Relaxed crystal structures

BaMn2As2O (P4/mmm), relaxed in r2SCAN:
{"group": "P4/mmm", "cell": {"a": 4.327, "c": 6.076}, "sites": [["Ba", "1a", 0, 0, 0], ["Mn", "2e", 0, 0.5, 0.5], ["As", "2h", 0.5, 0.5, 0.2442], ["O", "1b", 0, 0, 0.5]]}

BaSrFe2O6 (P4/mmm), relaxed in r2SCAN:
{"group": "P4/mmm", "cell": {"a": 3.886, "c": 7.76}, "sites": [["Ba", "1a", 0, 0, 0], ["Sr", "1b", 0, 0, 0.5], ["Fe", "2h", 0.5, 0.5, 0.2551], ["O", "1c", 0.5, 0.5, 0], ["O", "1d", 0.5, 0.5, 0.5], ["O", "4i", 0, 0.5, 0.2594]]}

BaLaFe2O6 (P4/mmm), relaxed in r2SCAN:
{"group": "P4/mmm", "cell": {"a": 3.945, "c": 7.751}, "sites": [["Ba", "1a", 0, 0, 0], ["La", "1b", 0, 0, 0.5], ["Fe", "2h", 0.5, 0.5, 0.2508], ["O", "1c", 0.5, 0.5, 0], ["O", "1d", 0.5, 0.5, 0.5], ["O", "4i", 0, 0.5, 0.269]]}

BaLaMn2O6 (P4/mmm), relaxed in r2SCAN:
{"group": "P4/mmm", "cell": {"a": 5.535, "c": 3.87}, "sites": [["Ba", "1a", 0, 0, 0], ["La", "1c", 0.5, 0.5, 0], ["Mn", "2e", 0, 0.5, 0.5], ["O", "2f", 0, 0.5, 0], ["O", "4k", 0.2621, 0.2621, 0.5]]}

BaSrRu2O6 (P4/mmm), relaxed in r2SCAN:
{"group": "P4/mmm", "cell": {"a": 3.98, "c": 7.933}, "sites": [["Ba", "1a", 0, 0, 0], ["Sr", "1b", 0, 0, 0.5], ["Ru", "2h", 0.5, 0.5, 0.2532], ["O", "1c", 0.5, 0.5, 0], ["O", "1d", 0.5, 0.5, 0.5], ["O", "4i", 0, 0.5, 0.2597]]}

BaLaRu2O6 (Cmmm), relaxed in r2SCAN:
{"group": "Cmmm", "cell": {"a": 7.946, "b": 8.052, "c": 3.97}, "sites": [["Ba", "2a", 0, 0, 0], ["La", "2b", 0.5, 0, 0], ["Ru", "4f", 0.25, 0.25, 0.5], ["O", "4e", 0.25, 0.25, 0], ["O", "4h", 0.3004, 0, 0.5], ["O", "4j", 0, 0.2311, 0.5]]}

BaMn2ThO6 (P4/mmm), relaxed in r2SCAN:
{"group": "P4/mmm", "cell": {"a": 3.936, "c": 7.867}, "sites": [["Ba", "1a", 0, 0, 0], ["Th", "1b", 0, 0, 0.5], ["Mn", "2h", 0.5, 0.5, 0.2536], ["O", "1c", 0.5, 0.5, 0], ["O", "1d", 0.5, 0.5, 0.5], ["O", "4i", 0, 0.5, 0.2841]]}

BaMn2ThO6 (P4/mmm), relaxed in r2SCAN:
{"group": "P4/mmm", "cell": {"a": 5.623, "c": 3.837}, "sites": [["Ba", "1a", 0, 0, 0], ["Th", "1c", 0.5, 0.5, 0], ["Mn", "2e", 0, 0.5, 0.5], ["O", "2f", 0, 0.5, 0], ["O", "4k", 0.2725, 0.2725, 0.5]]}

BaSrRu2O6 (P4/mmm), relaxed in r2SCAN:
{"group": "P4/mmm", "cell": {"a": 5.632, "c": 3.977}, "sites": [["Ba", "1a", 0, 0, 0], ["Sr", "1c", 0.5, 0.5, 0], ["Ru", "2e", 0, 0.5, 0.5], ["O", "2f", 0, 0.5, 0], ["O", "4k", 0.2564, 0.2564, 0.5]]}

KBaFe2O6 (P4/mmm), relaxed in r2SCAN:
{"group": "P4/mmm", "cell": {"a": 5.463, "c": 3.88}, "sites": [["Ba", "1a", 0, 0, 0], ["K", "1c", 0.5, 0.5, 0], ["Fe", "2e", 0, 0.5, 0.5], ["O", "2f", 0, 0.5, 0], ["O", "4k", 0.2489, 0.2489, 0.5]]}

Ba2CuFeO6 (P4/mmm), relaxed in r2SCAN:
{"group": "P4/mmm", "cell": {"a": 5.61, "c": 3.904}, "sites": [["Fe", "1a", 0, 0, 0], ["Cu", "1c", 0.5, 0.5, 0], ["Ba", "2e", 0, 0.5, 0.5], ["O", "1b", 0, 0, 0.5], ["O", "1d", 0.5, 0.5, 0.5], ["O", "4j", 0.2373, 0.2373, 0]]}

Ba2NiFeO6 (P4/mmm), relaxed in r2SCAN:
{"group": "P4/mmm", "cell": {"a": 5.55, "c": 3.919}, "sites": [["Fe", "1a", 0, 0, 0], ["Ni", "1c", 0.5, 0.5, 0], ["Ba", "2e", 0, 0.5, 0.5], ["O", "1b", 0, 0, 0.5], ["O", "1d", 0.5, 0.5, 0.5], ["O", "4j", 0.2411, 0.2411, 0]]}

Ba2MnFeO6 (P4/mmm), relaxed in r2SCAN:
{"group": "P4/mmm", "cell": {"a": 5.571, "c": 3.908}, "sites": [["Fe", "1a", 0, 0, 0], ["Mn", "1c", 0.5, 0.5, 0], ["Ba", "2e", 0, 0.5, 0.5], ["O", "1b", 0, 0, 0.5], ["O", "1d", 0.5, 0.5, 0.5], ["O", "4j", 0.2506, 0.2506, 0]]}
